Relaxed point defects in CsScTe2 (P63/mmc)

Each is one defect in a periodic cell, named by the atoms that it adds and removes. Nearby atoms may have rearranged, and its site needn't be the most stable one. Unless it was free, the lattice is the bulk crystal's, which may come from another functional.

Te in place of one Sc atom (Cs14Sc13Te29, charge -1), loosely relaxed in r2SCAN+rVV10:
56
Lattice="8.6261 7.4704 0 -2.1565 11.2056 0 0 0 17.5526" pbc="T T T"
Sc 2.11 3.741 0.091
Sc 4.293 7.392 0.124
Sc 0.054 7.483 0.111
Sc 2.208 11.108 0.139
Sc 6.51 11.279 0.103
Sc 4.222 14.953 0.149
Te 0 2.545 1.577
Te 6.391 6.197 1.625
Te 0.06 9.916 1.595
Te 2.139 6.204 1.676
Te 4.365 9.959 1.673
Te 2.123 13.652 1.676
Te 6.451 13.731 1.68
Cs 6.539 8.698 4.338
Cs -0.079 12.405 4.332
Cs 6.469 16.253 4.332
Cs -0.019 4.98 4.411
Cs 4.278 4.953 4.422
Cs 2.184 8.7 4.412
Cs 4.308 12.457 4.405
Te 0.01 2.476 7.189
Te 2.147 6.226 7.182
Te 6.476 6.252 7.181
Te -0.022 9.965 7.184
Te 4.327 9.959 7.169
Te 2.138 13.681 7.164
Te 6.47 13.717 7.166
Sc 4.309 14.963 8.745
Sc 0.001 0.005 8.812
Sc 2.174 3.727 8.772
Sc -0.01 7.471 8.773
Sc 4.311 7.489 8.769
Sc 2.145 11.196 8.756
Sc 6.489 11.204 8.756
Te 4.32 12.457 10.306
Te 0.036 4.964 10.359
Te 4.324 5.016 10.358
Te 2.137 8.708 10.37
Te 6.458 8.743 10.403
Te 0.029 12.45 10.407
Te 6.454 16.174 10.397
Cs 4.117 10.101 13.115
Cs 6.498 13.514 13.089
Cs 2.345 13.821 13.086
Cs 0.03 2.472 13.222
Cs 2.18 6.225 13.209
Cs 6.452 6.26 13.215
Cs -0.027 9.921 13.205
Te 6.09 8.915 15.881
Te 0.416 12.572 15.864
Te 6.422 15.797 15.897
Te 0.025 4.973 15.976
Te 4.294 4.981 16.011
Te 2.147 8.695 16.001
Te 4.354 12.52 16.011
Te 0.008 0.009 16.116

Cs in place of one Te atom (Cs15Sc14Te27, charge +1), relaxed in r2SCAN+rVV10:
56
Lattice="8.6261 7.4704 0 -2.1565 11.2056 0 0 0 17.5526" pbc="T T T"
Sc 0.045 7.408 0.042
Sc 4.346 7.528 0.045
Sc 2.093 11.183 0.04
Sc 4.306 14.91 0.036
Te 2.163 6.105 1.621
Te 6.554 6.256 1.627
Te -0.091 9.965 1.643
Te 6.499 13.565 1.614
Te 2.09 13.706 1.633
Cs -0.018 2.537 1.68
Te 4.356 9.981 1.655
Cs 4.359 4.965 4.418
Cs 2.149 8.694 4.357
Cs 4.297 12.477 4.415
Cs 6.438 16.118 4.424
Cs 0.008 5.139 4.601
Cs 6.338 8.615 4.596
Cs 0.134 12.358 4.585
Te 0 2.483 7.12
Te 2.198 6.237 7.195
Te 6.468 6.181 7.224
Te -0.001 9.901 7.187
Te 4.273 9.969 7.191
Te 2.184 13.697 7.219
Te 6.445 13.698 7.227
Sc 2.18 3.736 8.778
Sc 0.023 7.446 8.814
Sc 4.323 7.484 8.813
Sc -2.152 11.178 8.771
Sc 2.134 11.188 8.81
Sc 6.456 11.204 8.777
Sc 4.316 14.929 8.853
Te 0.027 4.94 10.36
Te 4.316 5.005 10.411
Te 2.166 8.703 10.414
Te 6.498 8.733 10.359
Te -0.031 12.44 10.36
Te 4.289 12.41 10.412
Te 6.511 16.164 10.409
Cs 6.603 6.316 13.083
Cs 6.494 13.522 13.087
Cs 2.006 13.748 13.079
Cs 0.001 2.48 13.165
Cs 2.092 6.222 13.199
Cs 4.351 9.857 13.194
Cs 0.067 10.007 13.189
Te 4.561 5.146 15.804
Te 4.042 12.546 15.785
Te 6.514 15.893 15.797
Te 2.169 8.702 15.989
Te 0.007 4.852 16.089
Te 6.585 8.777 16.107
Te -0.117 12.493 16.088
Sc 2.592 3.934 17.275
Sc 6.026 11.415 17.299
Sc 6.49 18.184 17.272

Cs in place of one Te atom (Cs15Sc14Te27, charge +3), relaxed in r2SCAN+rVV10:
56
Lattice="8.6261 7.4704 0 -2.1565 11.2056 0 0 0 17.5526" pbc="T T T"
Sc 0.072 7.376 0.036
Sc 4.359 7.547 0.038
Sc 2.049 11.177 0.038
Sc 4.315 14.918 0.05
Te 2.193 6.122 1.618
Te 6.569 6.259 1.594
Te -0.094 9.96 1.618
Te 4.359 10.012 1.612
Te 6.466 13.567 1.591
Te 2.066 13.736 1.596
Cs 0.001 2.472 1.791
Cs 2.153 8.7 4.448
Cs 4.368 4.964 4.504
Cs 4.291 12.479 4.505
Cs 6.441 16.129 4.506
Cs 0.003 5.131 4.646
Cs 6.322 8.617 4.647
Cs 0.145 12.356 4.649
Te 0 2.478 7.119
Te 2.198 6.238 7.196
Te 6.466 6.185 7.232
Te 0.001 9.902 7.198
Te 4.272 9.971 7.199
Te 2.185 13.697 7.229
Te 6.447 13.7 7.229
Sc 2.176 3.734 8.773
Sc 0.024 7.441 8.812
Sc 4.321 7.484 8.813
Sc 2.134 11.187 8.812
Sc 6.459 11.202 8.771
Sc 4.318 14.929 8.85
Sc 6.473 18.649 8.773
Te 0.025 4.939 10.354
Te 4.313 5.004 10.404
Te 2.163 8.703 10.411
Te 6.495 8.736 10.354
Te -0.032 12.442 10.355
Te 4.293 12.413 10.401
Te 6.513 16.163 10.402
Cs 6.588 6.295 13.019
Cs 6.494 13.542 13.016
Cs 2.034 13.734 13.02
Cs 0.005 2.481 13.082
Cs 2.089 6.223 13.114
Cs 4.344 9.875 13.114
Cs 0.054 10.005 13.111
Te 4.56 5.137 15.825
Te 4.048 12.547 15.82
Te 6.511 15.876 15.826
Te 2.162 8.699 16.012
Te 0.007 4.835 16.112
Te 6.593 8.768 16.109
Te -0.115 12.501 16.098
Sc 2.557 3.967 17.259
Sc 6.055 11.405 17.267
Sc 6.49 18.192 17.258

Cs in place of one Te atom (Cs15Sc14Te27, charge +2, atomic moments summing to 0.6 μB), relaxed in r2SCAN+rVV10:
56
Lattice="8.6261 7.4704 0 -2.1565 11.2056 0 0 0 17.5526" pbc="T T T"
Sc 0.053 7.386 0.042
Sc 4.353 7.535 0.041
Sc 2.069 11.184 0.045
Sc 4.295 14.916 0.046
Te 2.184 6.115 1.618
Te 6.559 6.265 1.617
Te -0.094 9.961 1.632
Te 4.357 9.999 1.631
Te 6.486 13.562 1.603
Te 2.069 13.716 1.625
Cs 0.006 2.519 1.736
Cs 2.155 8.695 4.405
Cs 4.362 4.966 4.464
Cs 4.294 12.478 4.461
Cs 6.438 16.118 4.465
Cs 0.006 5.132 4.62
Cs 6.34 8.623 4.614
Cs 0.128 12.359 4.613
Te 0.001 2.481 7.122
Te 2.198 6.237 7.196
Te 6.467 6.182 7.226
Te 0.001 9.901 7.188
Te 4.274 9.969 7.191
Te 2.183 13.696 7.222
Te 6.446 13.696 7.228
Sc 2.178 3.734 8.775
Sc 0.023 7.443 8.812
Sc 4.324 7.484 8.81
Sc 2.135 11.186 8.808
Sc 6.457 11.201 8.775
Sc 4.317 14.926 8.85
Sc 6.474 18.646 8.769
Te 0.026 4.939 10.357
Te 4.316 5.005 10.406
Te 2.165 8.703 10.41
Te 6.497 8.732 10.356
Te -0.032 12.439 10.355
Te 4.29 12.409 10.408
Te 6.512 16.164 10.405
Cs 6.603 6.308 13.046
Cs 6.492 13.536 13.048
Cs 0.003 2.48 13.119
Cs 0.064 10.006 13.149
Cs 2.018 13.74 13.05
Cs 2.086 6.227 13.156
Cs 4.349 9.862 13.15
Te 4.558 5.149 15.81
Te 4.044 12.542 15.801
Te 6.518 15.891 15.817
Te 2.168 8.702 16.008
Te 0.006 4.841 16.101
Te 6.59 8.775 16.113
Te -0.118 12.492 16.094
Sc 2.582 3.948 17.266
Sc 6.043 11.413 17.282
Sc 6.486 18.189 17.277

Sc in place of one Te atom (Cs14Sc15Te27, charge +1, atomic moments summing to 1.5 μB), relaxed in r2SCAN+rVV10:
56
Lattice="8.6261 7.4704 0 -2.1565 11.2056 0 0 0 17.5526" pbc="T T T"
Sc 0.023 7.464 0.036
Sc 2.096 11.148 0.016
Sc 0.007 4.244 1.335
Te 2.194 6.116 1.624
Te 6.494 6.202 1.6
Te 4.248 9.877 1.619
Te 6.436 13.576 1.61
Te 2.204 13.654 1.61
Te -0.038 9.948 1.662
Cs 4.345 4.961 4.444
Cs 2.163 8.689 4.438
Cs 6.554 8.752 4.351
Cs -0.072 12.511 4.364
Cs 6.433 16.147 4.436
Cs 4.291 12.404 4.453
Cs -0.003 5.137 4.733
Te -0.005 2.491 7.198
Te 2.205 6.24 7.237
Te 6.466 6.23 7.177
Te -0.001 9.952 7.151
Te 4.328 9.952 7.174
Te 2.149 13.691 7.181
Te 6.423 13.715 7.243
Sc 2.167 3.724 8.804
Sc 0.013 7.482 8.805
Sc 4.348 7.489 8.808
Sc -2.151 11.186 8.767
Sc 2.162 11.194 8.772
Sc 6.459 11.208 8.806
Sc 4.282 14.953 8.815
Te 0.012 4.975 10.387
Te 4.315 5 10.416
Te 2.172 8.714 10.392
Te 6.501 8.726 10.387
Te -0.007 12.425 10.368
Te 4.301 12.443 10.408
Te 6.489 16.174 10.388
Cs 0.012 2.474 13.133
Cs 6.57 6.244 13.085
Cs 0.038 9.943 13.127
Cs 4.324 9.896 13.141
Cs 6.491 13.643 13.143
Cs 2.078 13.696 13.08
Cs 2.116 6.209 13.162
Te 4.473 5.043 15.818
Te 4.161 12.491 15.83
Te 6.508 16.117 15.925
Te 6.507 8.635 15.966
Te 2.152 8.673 15.956
Te -0.039 12.362 15.961
Te -0.001 4.851 16.072
Sc 2.532 3.657 17.314
Sc 6.099 11.104 17.347
Sc 4.315 7.428 17.513
Sc 4.352 14.897 17.526
Sc 6.463 18.502 17.499

Sc in place of one Te atom (Cs14Sc15Te27, charge +3), relaxed in r2SCAN+rVV10:
56
Lattice="8.6261 7.4704 0 -2.1565 11.2056 0 0 0 17.5526" pbc="T T T"
Sc 5.474 11.176 0.046
Sc 4.391 14.867 0.01
Sc 4.301 7.46 0.139
Sc 1.9 11.205 0.13
Sc -0.169 3.637 0.209
Te 6.664 13.34 1.449
Te 2.055 5.98 1.603
Te 6.493 6.135 1.694
Te -0.117 9.836 1.704
Te 2.264 13.704 1.683
Te 3.943 9.802 1.884
Cs 4.299 5.01 4.528
Cs 6.507 8.712 4.519
Cs 0.017 12.433 4.522
Cs 4.352 12.472 4.538
Cs 6.43 16.037 4.514
Cs 0.016 4.937 4.642
Cs 2.009 8.564 4.606
Te 0.014 2.483 7.23
Te 6.49 6.217 7.177
Te -0.028 9.952 7.192
Te 4.323 9.958 7.157
Te 2.167 13.71 7.186
Te 6.505 13.682 7.246
Te 2.166 6.187 7.255
Sc 2.16 11.218 8.741
Sc 2.184 3.717 8.826
Sc 0.036 7.471 8.828
Sc 4.342 7.488 8.756
Sc -2.154 11.185 8.784
Sc 6.475 11.213 8.815
Sc 4.344 14.935 8.801
Te 2.201 8.774 10.342
Te 0.05 4.978 10.425
Te 4.394 5.007 10.354
Te 6.48 8.729 10.355
Te -0.005 12.42 10.364
Te 4.28 12.443 10.384
Te 6.521 16.177 10.397
Cs 6.655 6.333 13.019
Cs 2.386 6.397 12.96
Cs 6.418 13.636 13.034
Cs 1.966 13.823 13.017
Cs -0.013 2.469 13.059
Cs 0.101 9.996 13.12
Cs 4.402 9.957 13.1
Te 0.378 5.181 15.613
Te 4.698 5.227 15.837
Te 3.891 12.557 15.809
Te 6.54 15.988 15.877
Te 2.25 8.788 16.02
Te -0.31 12.592 16.278
Te 6.65 8.917 16.404
Sc 2.78 3.896 17.328
Sc 0.146 7.437 17.475
Sc 6.439 18.214 17.525

Sc in place of one Te atom (Cs14Sc15Te27, charge +5), loosely relaxed in r2SCAN+rVV10:
56
Lattice="8.6261 7.4704 0 -2.1565 11.2056 0 0 0 17.5526" pbc="T T T"
Sc 6.409 18.2 0.035
Sc -0.142 3.674 0.14
Sc 5.324 11.173 0.062
Sc 4.294 7.464 0.172
Sc 1.838 11.185 0.159
Te 6.691 13.232 1.394
Te 2.013 5.843 1.561
Te 2.312 13.698 1.646
Te 6.459 6.106 1.694
Te -0.139 9.767 1.711
Te 3.874 9.777 1.912
Cs 4.273 4.991 4.515
Cs 6.5 8.721 4.467
Cs 0.006 12.43 4.458
Cs 4.372 12.478 4.518
Cs 6.396 16.013 4.503
Cs -0.011 4.921 4.612
Cs 1.957 8.509 4.605
Te 4.316 9.969 7.142
Te -0.001 2.463 7.21
Te 6.477 6.22 7.167
Te -0.049 9.953 7.185
Te 2.159 13.706 7.171
Te 2.154 6.164 7.257
Te 6.509 13.676 7.25
Sc 4.339 7.487 8.748
Sc 2.159 11.217 8.735
Sc 2.18 3.69 8.828
Sc 0.049 7.457 8.832
Sc 6.484 11.2 8.818
Sc 4.352 14.917 8.792
Sc 6.467 18.644 8.791
Te 4.417 4.992 10.337
Te 2.22 8.782 10.346
Te 0.069 4.952 10.447
Te 6.486 8.719 10.364
Te -0.001 12.386 10.382
Te 4.296 12.424 10.4
Te 6.545 16.144 10.402
Cs 6.718 6.334 13.021
Cs 2.462 6.424 12.958
Cs 1.944 13.845 13.032
Cs -0.009 2.419 13.101
Cs 4.437 9.934 13.137
Cs 6.433 13.588 13.094
Cs 0.128 10.001 13.162
Te 0.46 5.174 15.581
Te 4.752 5.287 15.824
Te 3.83 12.554 15.803
Te 6.561 16.001 15.892
Te 2.269 8.785 16.05
Te -0.375 12.63 16.386
Te 6.65 8.998 16.489
Sc 2.894 3.895 17.251
Sc 0.158 7.431 17.445
Sc 4.418 14.869 17.527

Sc in place of one Te atom (Cs14Sc15Te27, charge -1), loosely relaxed in r2SCAN+rVV10:
56
Lattice="8.6261 7.4704 0 -2.1565 11.2056 0 0 0 17.5526" pbc="T T T"
Sc 0.02 7.423 0.029
Sc 4.331 7.527 0.038
Sc 2.084 11.197 0.05
Sc 0.039 2.472 0.524
Te 2.169 13.712 1.639
Te 6.453 13.71 1.625
Te 2.181 6.243 1.657
Te 6.446 6.197 1.655
Te 0.011 9.889 1.69
Te 4.275 9.972 1.666
Cs -0.003 4.952 4.375
Cs 4.307 4.968 4.428
Cs 2.175 8.697 4.445
Cs 6.507 8.728 4.374
Cs -0.019 12.466 4.383
Cs 4.313 12.464 4.418
Cs 6.438 16.163 4.431
Te 0.001 2.489 7.182
Te 2.159 6.221 7.189
Te 6.462 6.219 7.196
Te -0.001 9.952 7.182
Te 4.316 9.958 7.189
Te 2.161 13.688 7.194
Te 6.468 13.694 7.201
Sc 2.172 3.735 8.783
Sc 0.014 7.467 8.792
Sc 4.314 7.477 8.793
Sc 2.155 11.196 8.79
Sc 6.468 11.212 8.783
Sc 4.315 14.938 8.813
Sc 6.47 18.663 8.778
Te 0.022 4.969 10.375
Te 4.324 5.012 10.407
Te 2.165 8.719 10.406
Te 6.482 8.738 10.372
Te -0.014 12.447 10.372
Te 4.298 12.437 10.408
Te 6.502 16.169 10.398
Cs 6.611 6.326 13.135
Cs 6.48 13.539 13.133
Cs 2.028 13.76 13.135
Cs 0.003 2.492 13.186
Cs 2.081 6.228 13.208
Cs 4.378 9.881 13.228
Cs 0.048 10.045 13.207
Te 4.495 5.162 15.796
Te 4.077 12.523 15.827
Te 6.524 15.963 15.807
Te 2.147 8.724 15.985
Te 0.008 4.846 16.125
Te -0.116 12.508 16.14
Te 6.611 8.764 16.169
Sc 2.551 3.988 17.449
Sc 6.067 11.417 17.456
Sc 4.316 14.957 17.544
Sc 6.491 18.213 17.509

Sc in place of one Te atom (Cs14Sc15Te27, charge +2, atomic moments summing to 0.4 μB), loosely relaxed in r2SCAN+rVV10:
56
Lattice="8.6261 7.4704 0 -2.1565 11.2056 0 0 0 17.5526" pbc="T T T"
Sc 5.528 11.168 0.007
Sc 4.42 14.903 0.016
Sc 4.297 7.442 0.12
Sc 1.925 11.208 0.103
Sc 6.456 18.405 0.097
Sc -0.174 3.424 0.338
Te 6.65 13.35 1.478
Te 2.092 6.029 1.62
Te 6.469 6.149 1.696
Te -0.067 9.855 1.717
Te 2.261 13.703 1.668
Te 3.976 9.809 1.847
Cs 6.53 8.726 4.443
Cs -0.013 12.468 4.439
Cs 4.283 5.006 4.487
Cs 4.329 12.453 4.493
Cs 6.439 16.038 4.465
Cs 0.034 4.918 4.59
Cs 2.041 8.57 4.581
Te 0.018 2.483 7.225
Te 2.171 6.184 7.244
Te 6.487 6.22 7.171
Te 4.331 9.949 7.157
Te -0.019 9.965 7.174
Te 2.152 13.707 7.184
Te 6.493 13.685 7.227
Sc 2.17 11.212 8.742
Sc 2.174 3.72 8.83
Sc 0.03 7.475 8.806
Sc 4.342 7.481 8.755
Sc -2.148 11.189 8.776
Sc 6.481 11.21 8.807
Sc 4.331 14.941 8.792
Te 2.194 8.753 10.341
Te 0.031 4.995 10.424
Te 4.382 5.012 10.36
Te 6.478 8.723 10.353
Te 0.006 12.416 10.367
Te 4.301 12.456 10.379
Te 6.515 16.173 10.38
Cs 2.314 6.341 13.017
Cs 6.655 6.331 13.05
Cs 1.996 13.815 13.021
Cs -0.007 2.49 13.087
Cs 0.087 9.979 13.146
Cs 4.366 9.973 13.117
Cs 6.443 13.684 13.112
Te 0.315 5.092 15.73
Te 4.672 5.199 15.842
Te 3.927 12.578 15.806
Te 2.217 8.766 16.017
Te 6.547 16.092 15.956
Te -0.232 12.559 16.192
Te 6.606 8.871 16.306
Sc 2.741 3.878 17.348
Sc 0.112 7.434 17.505

Sc in place of one Te atom (Cs14Sc15Te27, charge +4, atomic moments summing to 0.7 μB), loosely relaxed in r2SCAN+rVV10:
56
Lattice="8.6261 7.4704 0 -2.1565 11.2056 0 0 0 17.5526" pbc="T T T"
Sc 5.371 11.182 0.043
Sc 6.42 18.204 0.033
Sc 1.849 11.198 0.149
Sc -0.149 3.647 0.166
Sc 4.293 7.473 0.164
Te 6.691 13.246 1.42
Te 2.036 5.906 1.581
Te 6.464 6.119 1.695
Te -0.125 9.788 1.71
Te 2.283 13.71 1.653
Te 3.903 9.803 1.891
Cs 6.508 8.722 4.525
Cs 0.017 12.438 4.523
Cs 4.293 4.994 4.577
Cs 4.371 12.49 4.567
Cs 6.416 16.037 4.562
Cs 0.007 4.935 4.659
Cs 2 8.546 4.651
Te 0.012 2.47 7.209
Te 6.488 6.225 7.165
Te -0.032 9.956 7.193
Te 4.324 9.97 7.157
Te 2.172 13.709 7.173
Te 6.51 13.681 7.245
Te 2.17 6.18 7.26
Sc 2.159 11.229 8.742
Sc 2.179 3.706 8.82
Sc 0.042 7.468 8.829
Sc 4.345 7.497 8.755
Sc 6.485 11.215 8.812
Sc 4.351 14.935 8.79
Sc 6.467 18.656 8.785
Te 4.399 5.007 10.334
Te 2.202 8.79 10.341
Te 0.055 4.975 10.437
Te 6.482 8.741 10.361
Te -0.01 12.416 10.375
Te 4.291 12.446 10.389
Te 6.529 16.168 10.397
Cs 2.42 6.414 12.915
Cs -0.015 2.445 13.038
Cs 6.677 6.336 12.972
Cs 6.432 13.619 13.029
Cs 1.969 13.84 12.979
Cs 0.099 10.006 13.095
Cs 4.406 9.952 13.064
Te 0.441 5.176 15.608
Te 4.728 5.276 15.826
Te 3.85 12.558 15.809
Te 6.545 15.998 15.9
Te 2.261 8.789 16.039
Te -0.359 12.63 16.361
Te 6.646 8.973 16.457
Sc 2.859 3.918 17.278
Sc 0.156 7.443 17.453
Sc 4.398 14.88 17.545

Sc in place of one Cs atom (Cs13Sc15Te28, charge +2), loosely relaxed in r2SCAN+rVV10:
56
Lattice="8.6261 7.4704 0 -2.1565 11.2056 0 0 0 17.5526" pbc="T T T"
Sc 2.22 3.753 0.042
Sc 6.43 11.253 0.036
Sc 6.443 18.618 0.039
Te 2.086 6.23 1.55
Te 6.432 6.249 1.548
Te 0.031 10.028 1.548
Te 2.151 13.654 1.538
Te 6.51 13.709 1.542
Te 0.002 2.497 1.559
Te 4.355 9.905 1.559
Cs 0.001 4.965 4.448
Cs 4.304 4.976 4.446
Cs 6.484 8.724 4.443
Cs 4.325 12.443 4.449
Cs 6.468 16.203 4.447
Cs 2.152 8.72 4.476
Cs -0.022 12.454 4.452
Te -0.005 2.487 7.151
Te 2.161 6.221 7.183
Te 6.475 6.24 7.162
Te -0.013 9.949 7.179
Te 4.304 9.973 7.191
Te 2.143 13.689 7.163
Te 6.472 13.682 7.163
Sc 4.315 14.942 8.734
Sc 0.006 0.019 8.773
Sc 2.14 3.723 8.769
Sc 0 7.425 8.776
Sc 4.348 7.489 8.774
Sc 2.111 11.222 8.773
Sc 6.487 11.19 8.772
Te 4.329 4.983 10.318
Te 2.16 8.712 10.325
Te 4.306 12.452 10.31
Te 6.474 16.177 10.32
Te 0.007 4.901 10.423
Te 6.537 8.747 10.42
Te -0.057 12.491 10.426
Cs 2.19 6.214 12.988
Cs 6.493 6.212 12.991
Cs -0.015 9.944 12.982
Cs 4.314 9.98 12.99
Cs 2.16 13.724 12.988
Cs 6.453 13.692 13.004
Sc 0.006 2.501 14.595
Te 0.01 4.939 15.807
Te 6.524 8.743 15.799
Te -0.04 12.483 15.821
Te 4.308 4.972 15.906
Te 2.162 8.709 15.891
Te 4.331 12.447 15.898
Te 6.478 16.203 15.9
Sc 4.206 7.383 17.531
Sc -0.022 7.615 17.531
Sc 2.3 11.152 17.527
Sc 4.318 14.944 17.503

Sc in place of one Cs atom (Cs13Sc15Te28, charge +1, atomic moments summing to 0.7 μB), loosely relaxed in r2SCAN+rVV10:
56
Lattice="8.6261 7.4704 0 -2.1565 11.2056 0 0 0 17.5526" pbc="T T T"
Sc 2.401 3.852 0.044
Sc 4.225 7.409 0.019
Sc 2.224 11.122 0.004
Sc 6.217 11.369 0.055
Te -0.015 2.513 1.292
Te 2.112 6.238 1.608
Te 6.412 6.191 1.585
Te 4.321 9.913 1.616
Te 0.032 9.954 1.608
Te 2.189 13.664 1.582
Te 6.467 13.746 1.582
Cs -0.017 4.939 4.397
Cs 4.304 4.981 4.428
Cs 6.528 8.722 4.389
Cs -0.042 12.481 4.379
Cs 4.319 12.458 4.435
Cs 6.465 16.197 4.425
Cs 2.159 8.716 4.454
Te 0.004 2.494 7.094
Te 2.161 6.228 7.113
Te 6.47 6.243 7.1
Te -0.001 9.964 7.108
Te 4.319 9.972 7.108
Te 2.153 13.698 7.099
Te 6.482 13.702 7.101
Sc 0.008 0.01 8.715
Sc 2.158 3.738 8.715
Sc 0.019 7.442 8.726
Sc 4.346 7.508 8.725
Sc 2.126 11.222 8.721
Sc 6.484 11.208 8.716
Sc 4.323 14.952 8.696
Te 0.017 4.936 10.309
Te 4.339 5.004 10.291
Te 2.166 8.725 10.322
Te 6.525 8.749 10.312
Te -0.036 12.478 10.31
Te 4.302 12.464 10.288
Te 6.489 16.168 10.297
Cs 2.143 6.171 12.991
Cs 6.544 6.271 12.973
Cs -0.034 10.015 12.996
Cs 4.359 9.985 12.974
Cs 6.496 13.597 12.979
Cs 2.105 13.744 12.96
Te 4.356 5.006 15.875
Te 0.002 5.106 15.885
Te 6.244 8.631 15.857
Te 2.15 8.7 15.905
Te 0.237 12.399 15.877
Te 4.275 12.468 15.88
Te 6.469 16.12 15.854
Sc -0.004 2.399 15.956
Sc -0.006 7.57 17.541
Sc 4.315 14.947 17.506
Sc 6.442 18.458 17.55
